Relaxed point defects in Y7Ge2S8Li3 (P-1)

Each is one defect in a periodic cell, named by the atoms that it adds and removes. Nearby atoms may have rearranged, and its site needn't be the most stable one. Unless it was free, the lattice is the bulk crystal's, which may come from another functional.

One S vacancy (Ge6Li9S23Y21, charge +2), loosely relaxed in r2SCAN:
59
Lattice="2.2993 3.9022 -9.436 -8.0181 6.777 -0.0162 2.2857 9.6542 9.3904" pbc="T T T"
Y -2.244 8.903 -8.448
Y 1.157 7.242 -7.441
S -4.579 9.685 -7.104
Y -3.54 12.019 -6.601
S -1.148 7.938 -6.112
Li 0.017 10.489 -5.571
Li 1.125 3.671 -5.508
S 2.379 6.243 -5.194
Li -3.434 8.654 -4.721
Li 3.126 8.835 -4.586
S -1.146 4.473 -4.278
S -2.274 11.354 -4.301
Li -0.079 6.978 -3.95
Li -0.958 13.632 -3.581
S -5.696 9.533 -3.375
S 1.129 9.541 -3.366
Y -3.417 5.198 -2.906
Y -4.555 12.004 -2.948
S -2.308 7.726 -2.404
S -3.427 14.503 -2.447
Y 0.007 3.429 -2.04
Y -1.153 10.232 -2.042
S -5.705 5.993 -1.459
S 1.133 6.029 -1.526
S 0.024 12.769 -1.471
Y -4.608 8.517 -1.058
Y 2.288 8.54 -1.084
Ge -2.256 4.26 -0.495
Ge -3.452 11.045 -0.461
Ge 3.455 11.043 -0.525
Y -1.176 6.787 -0.044
Y -2.293 13.55 -0.022
Ge 0.001 9.294 0.433
Ge -1.158 16.053 0.42
Ge -6.853 9.302 0.498
Y -5.825 11.907 0.76
Y 1.202 11.829 1.006
S -3.466 7.57 1.445
S -4.621 14.304 1.377
S 2.289 14.339 1.381
Y -2.176 10.056 1.892
Y -3.452 16.848 1.936
S 0.041 5.828 2.341
S -1.152 12.587 2.338
Y 0.011 15.12 2.833
Y 1.151 8.335 2.869
S 2.289 10.795 3.303
Li -3.265 13.658 3.955
S -1.156 9.1 4.223
S -2.26 15.88 4.213
Li 0.001 11.61 4.655
S -5.751 14.063 5.09
Li -4.602 16.645 5.456
S -2.304 12.372 6.005
Y 0.022 8.096 6.495
S 1.144 10.598 7.007
Y -4.569 13.092 7.377
Y -1.168 11.397 8.354
Y 2.281 9.651 9.357

One Ge vacancy (Ge5Li9S24Y21, charge +4), loosely relaxed in r2SCAN:
59
Lattice="2.2993 3.9022 -9.436 -8.0181 6.777 -0.0162 2.2857 9.6542 9.3904" pbc="T T T"
Y -2.278 8.934 -8.463
Y 0.962 7.29 -7.281
S -4.562 9.839 -7.173
Y -3.291 12.135 -6.369
S -1.218 7.978 -6.084
Li 1.19 3.686 -5.681
Li 0.094 10.501 -5.455
S 2.385 6.151 -5.299
Li -3.398 8.65 -4.72
S -1.175 4.546 -4.327
S -2.299 11.196 -4.227
Li -0.107 7.069 -3.87
S 1.146 9.488 -3.371
S -5.736 9.491 -3.293
Y -3.448 5.176 -2.92
Y -4.616 11.984 -2.901
S -2.237 7.681 -2.415
S -3.461 14.478 -2.422
Y -0.071 3.504 -2.255
Y -1.092 10.225 -1.982
S 0.008 12.758 -1.472
S 1.158 5.926 -1.407
S -5.702 6.05 -1.411
Y -4.402 8.459 -1.196
Y 2.258 8.505 -1.074
Ge -2.145 4.186 -0.456
Ge -3.511 11.003 -0.483
Ge 3.442 11.039 -0.521
Y 4.506 13.446 -0.112
Y -2.278 13.558 -0.051
Y -1.105 6.757 0.012
Ge -1.165 16.073 0.398
Ge -0.01 9.283 0.467
Y 1.149 11.819 1.017
Y -5.635 11.984 1.061
S -3.54 7.591 1.332
S -4.584 14.377 1.384
S 2.344 14.368 1.382
Y -2.304 10.097 1.979
Y -3.433 16.907 1.965
S 0.03 5.766 2.343
S -1.146 12.613 2.33
Y -0.069 15.121 2.799
Y 1.136 8.381 2.895
S -4.666 10.749 3.233
S 2.292 10.833 3.314
Li -3.372 13.449 3.912
S -1.154 9.061 4.231
S -2.26 15.894 4.229
Li -0.065 11.568 4.582
Li -6.858 11.603 4.692
S -5.747 14.116 5.11
Li -4.644 16.597 5.446
Li -3.411 9.89 5.578
S -2.288 12.394 6.033
Y -0.002 8.062 6.468
S 1.181 10.604 7.042
Y -4.592 13.06 7.345
Y -1.165 11.379 8.347

One Ge vacancy (Ge5Li9S24Y21, charge +3, atomic moments summing to 0.4 μB), loosely relaxed in r2SCAN:
59
Lattice="2.2993 3.9022 -9.436 -8.0181 6.777 -0.0162 2.2857 9.6542 9.3904" pbc="T T T"
Y -2.276 8.932 -8.451
Y 1.034 7.264 -7.342
S -4.564 9.802 -7.136
Y -3.336 12.174 -6.457
S -1.173 7.95 -6.104
Li 1.188 3.694 -5.655
Li 0.084 10.505 -5.471
S 2.373 6.157 -5.268
Li -3.381 8.652 -4.723
S -1.17 4.52 -4.29
S -2.311 11.224 -4.275
Li -0.125 7.059 -3.876
S 1.145 9.499 -3.372
S -5.74 9.5 -3.299
Y -3.452 5.189 -2.917
Y -4.595 11.98 -2.902
S -2.286 7.703 -2.4
S -3.457 14.484 -2.422
Y -0.055 3.487 -2.173
Y -1.11 10.233 -2.006
S 0.012 12.761 -1.479
S 1.159 5.935 -1.422
S -5.707 6.041 -1.416
Y -4.49 8.495 -1.133
Y 2.266 8.517 -1.068
Ge -2.198 4.213 -0.469
Ge -3.476 11.015 -0.489
Ge 3.455 11.055 -0.516
Y 4.546 13.496 -0.08
Y -2.277 13.558 -0.052
Y -1.106 6.762 0
Ge -1.163 16.07 0.409
Ge -0.009 9.289 0.456
Y 1.165 11.818 1.004
Y -5.663 11.897 1.023
S -3.514 7.579 1.344
S -4.596 14.328 1.383
S 2.34 14.364 1.387
Y -2.299 10.092 1.977
Y -3.442 16.891 1.952
S 0.032 5.774 2.337
S -1.137 12.606 2.327
Y -0.052 15.111 2.817
Y 1.139 8.365 2.881
S -4.649 10.768 3.244
S 2.288 10.821 3.306
Li -3.376 13.441 3.906
S -1.138 9.067 4.235
S -2.267 15.878 4.217
Li -0.057 11.575 4.594
Li -6.856 11.6 4.687
S -5.748 14.121 5.112
Li -4.644 16.609 5.449
Li -3.413 9.891 5.565
S -2.293 12.392 6.039
Y 0.008 8.068 6.486
S 1.175 10.605 7.049
Y -4.595 13.075 7.359
Y -1.172 11.38 8.349

One Y vacancy (Ge6Li9S24Y20, charge -3), loosely relaxed in r2SCAN:
59
Lattice="2.2993 3.9022 -9.436 -8.0181 6.777 -0.0162 2.2857 9.6542 9.3904" pbc="T T T"
Y -5.69 10.697 -9.398
Y -2.275 8.997 -8.363
Y 1.217 7.197 -7.422
S -4.616 9.651 -7.082
S -1.164 7.941 -6.112
Li 1.485 3.872 -5.594
Li -0.174 10.559 -5.508
S 2.123 6.279 -5.07
Li -3.432 8.978 -4.865
S -1.202 4.452 -4.263
S -2.267 11.218 -4.269
Li 0.024 6.971 -3.969
S -5.701 9.525 -3.387
S 1.147 9.555 -3.352
Y -4.527 11.991 -3.05
Y -3.414 5.215 -2.879
S -2.293 7.707 -2.386
S -3.426 14.498 -2.427
Y 0.026 3.445 -1.979
Y -1.159 10.222 -2.035
S -5.717 6.008 -1.444
S 1.187 5.985 -1.436
S 0.039 12.765 -1.426
Y 2.246 8.512 -1.077
Y -4.616 8.526 -1.004
Ge -2.289 4.262 -0.464
Ge 3.458 11.037 -0.52
Ge -3.427 11.056 -0.532
Y -1.138 6.769 -0.009
Y -2.288 13.548 -0.04
Ge -1.154 16.065 0.424
Ge -6.876 9.275 0.462
Ge -0.004 9.293 0.462
Y -5.691 11.756 1.025
Y 1.173 11.792 1.001
S -3.377 7.534 1.347
S -4.611 14.331 1.359
S 2.273 14.333 1.403
Y -3.436 16.882 1.947
Y -2.388 10.056 1.959
S -1.117 12.603 2.328
S 0.037 5.811 2.366
Y 1.119 8.316 2.865
Y -0.022 15.124 2.856
S 2.258 10.764 3.303
S -4.487 11.041 3.336
Li -3.393 13.217 3.844
S -1.155 9.071 4.232
S -2.295 15.809 4.214
Li -6.766 11.334 4.518
Li -0.017 11.63 4.701
Li -3.701 9.688 5.239
S -5.745 14.193 5.153
Li -4.621 16.622 5.454
S -2.263 12.419 6.084
Y -0.002 8.097 6.519
S 1.121 10.595 7.022
Y -4.58 13.107 7.387
Y -1.173 11.408 8.379

One Y vacancy (Ge6Li9S24Y20, charge -2, atomic moments summing to 0.6 μB), loosely relaxed in r2SCAN:
59
Lattice="2.2993 3.9022 -9.436 -8.0181 6.777 -0.0162 2.2857 9.6542 9.3904" pbc="T T T"
Y -5.721 10.646 -9.398
Y -2.269 8.997 -8.362
Y 1.164 7.219 -7.346
S -4.606 9.677 -7.1
S -1.195 7.945 -6.096
Li 1.492 3.864 -5.611
Li -0.161 10.576 -5.502
S 2.134 6.277 -5.074
Li -3.432 8.987 -4.856
S -1.193 4.446 -4.268
S -2.262 11.224 -4.271
Li 0.028 6.976 -3.955
S -5.69 9.522 -3.387
S 1.143 9.547 -3.355
Y -4.509 11.995 -3.05
Y -3.41 5.22 -2.881
S -2.289 7.705 -2.384
S -3.427 14.497 -2.431
Y 0.025 3.457 -2.046
Y -1.154 10.228 -2.039
S -5.699 5.995 -1.428
S 1.184 5.979 -1.437
S 0.04 12.762 -1.426
Y 2.248 8.51 -1.086
Y -4.585 8.516 -1.037
Ge -2.233 4.221 -0.457
Ge -3.437 11.048 -0.531
Ge 3.452 11.025 -0.524
Y -2.285 13.552 -0.05
Y -1.141 6.762 -0.001
Ge -1.147 16.07 0.43
Ge -6.93 9.305 0.477
Ge -0.009 9.283 0.457
Y -5.67 11.814 1.043
Y 1.171 11.788 1.002
S -3.415 7.559 1.332
S 2.272 14.328 1.412
S -4.607 14.356 1.35
Y -2.383 10.063 1.959
Y -3.435 16.892 1.952
S -1.124 12.601 2.323
S 0.025 5.824 2.374
Y -0.031 15.108 2.85
Y 1.12 8.331 2.873
S 2.267 10.775 3.305
S -4.512 11.018 3.32
Li -3.398 13.205 3.844
S -1.152 9.083 4.233
S -2.297 15.79 4.214
Li -6.765 11.347 4.527
Li -0.022 11.624 4.693
Li -3.693 9.692 5.247
S -5.739 14.19 5.155
Li -4.624 16.6 5.44
S -2.257 12.42 6.092
Y -0.004 8.087 6.511
S 1.144 10.593 7.035
Y -4.581 13.094 7.385
Y -1.17 11.391 8.381

One interstitial S atom (Ge6Li9S25Y21, charge -2), loosely relaxed in r2SCAN:
61
Lattice="2.2993 3.9022 -9.436 -8.0181 6.777 -0.0162 2.2857 9.6542 9.3904" pbc="T T T"
Y -2.279 8.933 -8.458
Y 1.194 7.216 -7.448
S -4.547 9.729 -7.114
Y -3.227 12.215 -6.365
S -1.138 7.907 -6.145
Li 1.283 3.624 -5.552
Li 0.057 10.143 -5.624
S 2.338 6.216 -5.168
Li -3.661 8.468 -4.766
S -1.143 4.515 -4.265
S -2.936 10.608 -4.13
Li -0.033 6.931 -3.94
S 1.146 9.534 -3.398
S -5.944 9.425 -3.34
Y -3.431 5.204 -2.913
Y -4.696 11.933 -2.853
S -2.311 7.661 -2.409
S -3.457 14.472 -2.447
Y -1.214 10.254 -2.127
Y -0.029 3.439 -1.912
S -5.733 5.986 -1.488
S 0.02 12.779 -1.506
S 1.091 6.017 -1.448
Y -4.636 8.521 -1.098
Y 2.23 8.547 -1.096
Ge 3.439 11.066 -0.586
Ge -2.306 4.254 -0.484
Ge -3.417 11.015 -0.444
Y -2.283 13.512 -0.072
Y -8 6.787 0
Y -1.184 6.8 -0.026
Ge -0.048 9.305 0.41
Ge -1.141 16.045 0.38
Ge -6.846 9.283 0.521
Y 1.17 11.813 0.94
Y -5.708 11.828 0.974
S -3.52 7.517 1.179
S -4.557 14.369 1.302
S 2.278 14.337 1.367
Y -3.395 16.897 1.849
Y -2.283 10.007 2.219
S -1.098 12.64 2.31
S -0.029 5.887 2.358
Y 1.26 8.396 2.79
Y -0.007 15.108 2.81
S 2.458 10.931 3.186
S -4.7 11.073 3.277
Li -3.484 13.322 3.838
S -3.125 8.417 4.191
S -0.434 9.638 4.245
S -2.289 15.811 4.163
Li 0.343 11.851 4.527
Li -6.855 11.615 4.613
S -5.726 14.142 5.093
Li -3.556 10.291 5.53
Li -4.71 16.749 5.494
S -2.313 12.423 6.042
Y -0.024 8.14 6.395
S 1.159 10.604 7.092
Y -4.617 13.116 7.367
Y -1.162 11.395 8.331

One interstitial Ge atom (Ge7Li9S24Y21, charge +2), loosely relaxed in r2SCAN:
61
Lattice="2.2993 3.9022 -9.436 -8.0181 6.777 -0.0162 2.2857 9.6542 9.3904" pbc="T T T"
Y 2.289 3.909 -9.424
Y -2.256 9.001 -8.369
Y 1.154 7.327 -7.365
S -4.532 9.829 -7.073
Y -3.378 12.329 -6.453
S -1.173 8.022 -6.063
Li 1.573 4.169 -6.022
Li -0.029 10.472 -5.48
S 2.337 6.298 -5.106
Li -3.283 8.804 -4.714
Li -4.558 15.514 -4.681
S -1.134 4.774 -4.293
S -2.28 11.334 -4.209
Li -0.034 7.149 -3.852
Li -1.227 13.712 -3.873
Y 0.059 2.615 -3.593
S -5.389 9.505 -3.496
S 1.106 9.478 -3.281
Y -3.401 5.269 -2.895
Y 2.231 11.906 -2.873
Y -4.588 12.04 -2.854
S -2.276 7.745 -2.307
S -3.466 14.52 -2.327
Y -1.162 10.258 -1.944
S -5.714 6.032 -1.461
S 0.001 12.791 -1.37
S 1.181 6.062 -1.276
Y -4.587 8.564 -1.055
Ge -0.027 3.82 -1.044
Y 2.265 8.56 -0.947
Ge -2.303 4.318 -0.394
Ge -3.459 11.083 -0.44
Ge 3.443 11.067 -0.426
Y -2.304 13.588 0.027
Y -1.137 6.849 0.071
Ge -0.014 9.347 0.537
Ge -1.156 16.134 0.458
Ge -6.864 9.303 0.587
Y 1.163 11.85 1.072
Y -5.684 11.88 1.114
S -3.488 7.619 1.437
S 2.303 14.384 1.435
S -4.59 14.39 1.505
Y -2.314 10.117 1.994
Y -3.426 16.93 2.004
S 0.006 5.892 2.432
S -1.148 12.643 2.406
Y -0.011 15.195 2.838
Y 1.092 8.372 2.949
S -4.555 10.872 3.403
S 2.3 10.841 3.458
Li -3.394 13.296 3.81
S -2.266 15.835 4.229
S -1.201 9.056 4.293
Li -0.725 11.46 4.578
S -5.807 14.063 5.173
Li -4.35 15.993 5.43
S -2.289 12.451 6.121
S 0.999 10.447 7.09
Y -4.616 13.105 7.437
Y -1.199 11.406 8.412

One interstitial Ge atom (Ge7Li9S24Y21, charge +4), loosely relaxed in r2SCAN:
61
Lattice="2.2993 3.9022 -9.436 -8.0181 6.777 -0.0162 2.2857 9.6542 9.3904" pbc="T T T"
Y -2.305 8.996 -8.397
Y 1.138 7.266 -7.261
S -4.519 9.808 -7.088
Y -3.29 12.254 -6.428
S -1.156 8.024 -6.125
Li 1.56 4.068 -5.984
Li 0.053 10.437 -5.468
S 2.423 6.225 -5.168
Li -3.315 8.799 -4.714
Li -4.521 15.492 -4.667
S -1.091 4.782 -4.287
S -2.261 11.273 -4.203
Li -1.182 13.645 -3.876
Li -0.116 7.159 -3.83
Y 0.027 2.597 -3.519
S -5.428 9.496 -3.468
S 1.132 9.41 -3.284
Y -3.398 5.235 -2.941
Y 2.236 11.847 -2.888
Y -4.561 12.01 -2.846
S -2.247 7.702 -2.32
S -3.443 14.479 -2.334
Y -1.125 10.217 -1.949
S -5.702 6.009 -1.467
S 0.01 12.73 -1.368
S 1.188 5.994 -1.255
Y -4.526 8.516 -1.089
Y 2.298 8.496 -0.956
Y 1.095 15.211 -1.046
Ge -0.009 3.873 -0.829
Ge -2.283 4.214 -0.451
Ge -3.43 11.031 -0.441
Ge 3.451 11.002 -0.413
Y 4.565 13.508 -0.056
Y -2.285 13.553 0.023
Y -1.111 6.844 0.089
Ge -1.132 16.118 0.44
Ge 0.019 9.323 0.543
Ge -6.825 9.279 0.565
Y 1.176 11.847 1.088
Y -5.625 11.893 1.159
S -3.46 7.574 1.398
S 2.331 14.364 1.428
S -4.551 14.385 1.518
Y -2.29 10.09 2.009
Y -3.407 16.91 2.03
S 0.021 5.838 2.436
S -1.132 12.612 2.412
Y 0.005 15.166 2.827
Y 1.111 8.323 2.97
S -4.531 10.816 3.405
S 2.304 10.838 3.502
Li -3.349 13.267 3.802
S -2.239 15.832 4.233
S -1.194 8.997 4.287
Li -0.674 11.375 4.571
S -5.789 14.026 5.175
Li -4.366 16.003 5.426
S -2.251 12.409 6.107
S 0.997 10.377 7.089
Y -4.582 13.059 7.402

One interstitial Ge atom (Ge7Li9S24Y21, charge -2), loosely relaxed in r2SCAN:
61
Lattice="2.2993 3.9022 -9.436 -8.0181 6.777 -0.0162 2.2857 9.6542 9.3904" pbc="T T T"
Y 2.285 3.916 -9.432
Y -2.183 8.953 -8.408
Y 1.106 7.284 -7.499
S -4.556 9.739 -7.102
Y -3.485 12.268 -6.612
S -1.295 7.771 -6.095
Li 1.124 3.776 -5.513
S 2.26 6.235 -5.22
Li -3.446 8.608 -4.801
Li -0.069 11.244 -4.72
S -1.189 4.43 -4.33
S -2.348 11.326 -4.273
Li -0.146 6.986 -3.991
S -5.766 9.572 -3.483
S 1.141 9.608 -3.377
Y -4.614 12.024 -2.952
Y -3.454 5.202 -2.938
S -2.322 7.723 -2.501
S -3.45 14.524 -2.461
Y -0.027 3.466 -2.029
Y -1.181 10.225 -2.018
S -5.738 5.994 -1.511
S 1.153 6.008 -1.514
S 0.016 12.771 -1.486
Y -4.697 8.556 -1.193
Y 2.236 8.54 -1.085
Ge -2.302 4.248 -0.587
Ge -3.408 11.036 -0.56
Ge 3.452 11.041 -0.511
Y -1.171 6.773 -0.126
Y -2.314 13.566 -0.073
Ge -6.946 9.319 0.39
Ge 0.003 9.283 0.411
Ge -1.16 16.079 0.393
Y -5.668 11.808 0.89
Y 1.147 11.793 0.979
S -3.761 7.738 1.138
S -4.608 14.35 1.346
S 2.255 14.331 1.364
Y -2.299 9.991 1.916
Y -3.442 16.87 1.925
S -1.208 12.563 2.281
S 0.287 5.685 2.358
Ge -1.99 6.485 2.512
Y 1.063 8.297 2.817
Y -0.046 15.034 2.787
S -4.571 10.803 3.275
S 2.258 10.776 3.27
Li -3.448 13.244 3.83
S -2.321 15.823 4.178
S -1.045 9.313 4.338
Li -6.797 11.591 4.681
Li 0.021 11.618 4.68
S -5.757 14.12 5.094
Li -4.644 16.559 5.416
Li -3.593 10.12 5.511
S -2.33 12.393 6.026
Y 0.05 8.144 6.543
S 1.152 10.599 7.022
Y -4.606 13.142 7.398
Y -1.192 11.407 8.343

One interstitial Ge atom (Ge7Li9S24Y21, charge -4), loosely relaxed in r2SCAN:
61
Lattice="2.2993 3.9022 -9.436 -8.0181 6.777 -0.0162 2.2857 9.6542 9.3904" pbc="T T T"
Y 1.259 7.223 -7.381
S -4.556 9.73 -7.119
S -1.174 7.977 -6.146
Li 1.127 3.376 -5.503
Li 0.142 10.485 -5.545
Ge -4.75 13.909 -5.357
S 1.403 5.716 -4.984
Li -3.388 8.736 -4.753
S -2.23 11.159 -4.362
S -1.372 4.274 -4.292
Li 3.352 9.3 -4.246
Li -0.327 6.964 -3.947
S -5.686 9.432 -3.421
S 1.175 9.616 -3.353
Y -4.59 12.063 -3.133
Y -3.45 5.192 -2.875
S -2.263 7.717 -2.484
S -3.38 14.56 -2.361
Y 0.03 3.503 -1.996
Y -1.16 10.291 -2.038
S -5.686 6.005 -1.461
S 0.034 12.814 -1.502
S 1.243 5.993 -1.437
Y 2.293 8.535 -1.071
Y -4.601 8.551 -1.086
Ge -3.437 11.077 -0.602
Ge -2.232 4.269 -0.505
Ge 3.463 11.054 -0.54
Y -1.072 6.788 -0.112
Y -2.28 13.561 -0.077
Y -8 6.793 -0.038
Ge -6.866 9.284 0.387
Ge 0.041 9.325 0.378
Ge -1.136 16.078 0.421
Y 1.198 11.818 0.935
Y -4.499 5.007 0.962
Y -5.685 11.777 1.013
S -3.342 7.539 1.27
S 2.257 14.347 1.3
S -4.578 14.342 1.386
Y -2.237 10.091 1.807
Y -3.385 16.867 1.889
S -0.021 5.981 2.245
S -1.123 12.626 2.283
Y -5.511 8.214 2.715
Y 1.149 8.353 2.777
Y 0.043 15.111 2.806
S -4.367 10.849 3.222
S 2.304 10.83 3.259
Li -3.304 13.25 3.773
S -1.113 9.105 4.19
S -2.261 15.839 4.184
Li -0.113 11.621 4.679
S -5.723 14.229 5.122
Li -3.448 9.969 5.386
Li -4.58 16.719 5.462
S -2.325 12.365 6.032
Y -0.003 8.191 6.534
S 1.155 10.629 6.99
Y -4.582 13.145 7.438
Y -1.159 11.437 8.36

One interstitial Ge atom (Ge7Li9S24Y21, charge +3, atomic moments summing to 0.7 μB), loosely relaxed in r2SCAN:
61
Lattice="2.2993 3.9022 -9.436 -8.0181 6.777 -0.0162 2.2857 9.6542 9.3904" pbc="T T T"
Y -2.27 8.98 -8.392
Y 1.156 7.279 -7.305
S -4.514 9.795 -7.085
Y -3.32 12.267 -6.44
S -1.154 8.005 -6.101
Li 1.576 4.087 -5.99
Li 0.033 10.433 -5.469
S 2.395 6.243 -5.146
Li -3.298 8.786 -4.714
Li -4.524 15.483 -4.667
S -1.091 4.774 -4.285
S -2.262 11.281 -4.206
Li -1.194 13.658 -3.868
Li -0.103 7.148 -3.835
Y 0.041 2.594 -3.545
S -5.409 9.483 -3.481
S 1.125 9.422 -3.284
Y -3.389 5.238 -2.922
Y 2.245 11.849 -2.879
Y -4.563 12.01 -2.852
S -2.252 7.711 -2.314
S -3.446 14.48 -2.328
Y -1.129 10.224 -1.94
S -5.697 6.001 -1.464
S 0.018 12.743 -1.37
S 1.197 6.012 -1.265
Y -4.547 8.523 -1.068
Y 2.292 8.522 -0.95
Y 1.102 15.241 -1.031
Ge -0.007 3.834 -0.92
Ge -2.28 4.248 -0.427
Ge -3.44 11.046 -0.442
Ge 3.459 11.024 -0.42
Y -3.442 20.293 -0.063
Y -2.28 13.555 0.029
Y -1.117 6.827 0.083
Ge 0.013 9.304 0.543
Ge -1.136 16.106 0.457
Ge -6.834 9.27 0.574
Y 1.178 11.816 1.083
Y -5.645 11.863 1.139
S -3.465 7.581 1.414
S 2.325 14.35 1.435
S -4.565 14.36 1.51
Y -2.288 10.087 1.997
Y -3.415 16.897 2.015
S 0.024 5.855 2.437
S -1.128 12.607 2.413
Y 0.003 15.156 2.834
Y 1.118 8.342 2.964
S -4.532 10.821 3.403
S 2.312 10.835 3.493
Li -3.356 13.267 3.812
S -2.242 15.819 4.232
S -1.191 9 4.291
Li -0.691 11.378 4.578
S -5.785 14.026 5.174
Li -4.351 15.991 5.433
S -2.257 12.417 6.117
S 1.003 10.391 7.089
Y -4.594 13.061 7.424

One interstitial Y atom (Ge6Li9S24Y22, charge +3), loosely relaxed in r2SCAN:
61
Lattice="2.2993 3.9022 -9.436 -8.0181 6.777 -0.0162 2.2857 9.6542 9.3904" pbc="T T T"
Y -2.344 9.027 -8.438
Y 1.087 7.319 -7.455
S -4.659 9.829 -7.105
Y -3.525 12.311 -6.581
S -1.209 8.046 -6.131
Li 1.261 3.926 -5.596
Li -0.156 10.358 -5.562
S 2.237 6.315 -5.19
Li -3.474 8.872 -4.741
S -1.237 4.507 -4.305
S -2.38 11.33 -4.309
Li 0.027 7.285 -3.915
Li -1.442 13.714 -3.931
S 1.067 9.6 -3.372
S -5.808 9.67 -3.381
Y 2.197 12.018 -2.924
Y -4.643 12.098 -2.938
Y -3.392 5.404 -2.845
S -2.342 7.846 -2.394
S -3.524 14.57 -2.416
Y -1.222 10.329 -2.032
Y -2.434 17.019 -1.983
Y -0.037 3.629 -1.941
S -5.826 6.08 -1.584
S 1.09 6.107 -1.453
S -0.058 12.894 -1.492
Y -4.683 8.609 -1.087
Y 2.177 8.597 -1.056
Ge -2.355 4.366 -0.486
Ge -3.506 11.129 -0.52
Ge 3.365 11.131 -0.506
Y -2.393 13.632 -0.074
Y -0.067 0.075 -0.004
Y -1.223 6.879 -0.011
Ge -6.966 9.358 0.427
Ge -1.254 16.143 0.424
Ge -0.079 9.379 0.452
Y 1.087 11.911 0.901
Y -5.79 11.884 0.981
S -3.558 7.624 1.381
S -4.648 14.399 1.44
S 2.195 14.425 1.36
Y -2.416 10.108 1.885
Y -3.5 16.975 1.944
S -0.078 5.912 2.344
S -1.226 12.687 2.336
Y 1.057 8.358 2.822
Y -0.044 15.273 2.816
S -4.665 10.855 3.287
S 2.152 10.907 3.303
Li -3.557 12.998 3.486
S -1.189 9.229 4.233
S -2.238 16.097 4.212
Li 1.051 4.871 4.659
Y -0.134 11.714 4.66
S -5.902 14.07 5.112
Li -3.845 15.005 5.34
Li -4.9 17.453 5.538
S -2.383 12.61 6
S 1.027 10.726 6.967
Y -1.269 11.511 8.422

S in place of one Ge atom (Ge5Li9S25Y21, charge +2), relaxed in r2SCAN:
60
Lattice="2.2993 3.9022 -9.436 -8.0181 6.777 -0.0162 2.2857 9.6542 9.3904" pbc="T T T"
Y -2.266 8.932 -8.421
Y 1.113 7.242 -7.445
S -4.567 9.774 -7.102
Y -3.409 12.218 -6.518
S -1.125 7.935 -6.12
Li 1.186 3.677 -5.519
Li 0.037 10.474 -5.518
S 2.332 6.184 -5.231
Li -3.422 8.714 -4.722
Li 3.439 8.743 -4.725
S -1.15 4.489 -4.263
S -2.317 11.242 -4.306
Li -0.013 6.982 -3.956
S 1.154 9.508 -3.371
S -5.745 9.519 -3.317
Y -3.437 5.214 -2.915
Y -4.577 11.991 -2.916
S -2.322 7.725 -2.38
S -3.455 14.493 -2.422
Y -0.041 3.469 -2.049
Y -1.126 10.227 -2.029
S 0.019 12.768 -1.471
S -5.706 6.031 -1.418
S 1.161 5.959 -1.43
Y -4.571 8.536 -1.071
Y 2.265 8.518 -1.064
Ge -2.26 4.254 -0.484
Ge -3.439 11.036 -0.505
Ge 3.456 11.045 -0.511
Y 4.563 13.517 -0.058
Y -1.137 6.775 -0.016
Y -2.283 13.563 -0.047
Ge -0.017 9.287 0.445
Ge -1.159 16.07 0.424
S -6.879 9.277 0.459
Y -5.672 11.833 0.995
Y 1.169 11.809 1
S -3.5 7.58 1.385
S -4.608 14.323 1.38
S 2.308 14.354 1.373
Y -2.281 10.112 1.977
Y -3.442 16.881 1.951
S 0.027 5.794 2.326
S -1.129 12.62 2.326
Y -0.023 15.122 2.84
Y 1.135 8.352 2.87
S -4.625 10.784 3.271
S 2.288 10.809 3.306
Li -3.403 13.385 3.883
S -1.137 9.07 4.234
S -2.266 15.883 4.216
Li 0.005 11.599 4.669
S -5.747 14.126 5.115
Li -4.607 16.615 5.428
Li -3.466 9.865 5.483
S -2.292 12.409 6.039
Y 0.004 8.074 6.493
S 1.154 10.608 7.048
Y -4.59 13.09 7.373
Y -1.189 11.395 8.342

S in place of one Li atom (Ge6Li8S25Y21, charge -1), loosely relaxed in r2SCAN:
60
Lattice="2.2993 3.9022 -9.436 -8.0181 6.777 -0.0162 2.2857 9.6542 9.3904" pbc="T T T"
Y -2.282 8.9 -8.431
Y 1.154 7.22 -7.437
S -4.575 9.693 -7.093
Y -3.476 12.223 -6.557
S -1.15 7.911 -6.115
Li 1.156 3.712 -5.55
Li 0.026 10.417 -5.538
S 2.224 6.019 -5.22
Li -3.378 8.686 -4.754
S -1.206 4.415 -4.281
S -2.327 11.225 -4.292
Li 0.029 6.993 -3.95
S -5.757 9.479 -3.355
S 1.003 9.499 -3.331
Y -3.461 5.163 -2.914
Y -4.598 11.966 -2.938
Y 2.128 11.974 -2.867
S -2.347 7.682 -2.405
S -3.441 14.394 -2.356
Y -0.038 3.419 -2.006
Y -1.22 10.178 -1.979
S 1.132 5.958 -1.481
S -5.709 5.951 -1.413
S -0.054 12.741 -1.426
Y 2.242 8.479 -1.107
Y -4.643 8.473 -1.043
Ge -2.306 4.222 -0.499
Ge -3.478 10.998 -0.498
Ge 3.429 11.013 -0.519
Y 4.571 13.508 -0.06
Y -1.173 6.747 -0.046
Y -2.343 13.518 -0.026
Ge -6.917 9.252 0.446
Ge -1.196 16.038 0.402
Ge -0.007 9.24 0.468
Y -5.741 11.77 1.029
Y 1.152 11.771 1
S -4.644 14.304 1.325
S -3.483 7.512 1.405
S 2.261 14.301 1.365
Y -3.463 16.845 1.938
Y -2.302 10.036 1.952
S -0.062 5.817 2.237
S -1.155 12.571 2.347
Y 0.003 15.1 2.815
Y 1.154 8.252 2.936
S -4.553 10.74 3.268
S 2.251 10.813 3.283
Li -3.161 13.051 3.783
S -1.135 9.064 4.23
S -2.174 15.938 4.193
Li -0.022 11.561 4.683
S -4.781 14.533 4.838
S 1.525 6.54 5.141
Li -3.612 9.837 5.472
Li -4.621 16.963 5.463
S -2.269 12.308 6.064
S 1.111 10.536 6.999
Y -4.663 13.055 7.271
Y -1.211 11.365 8.375
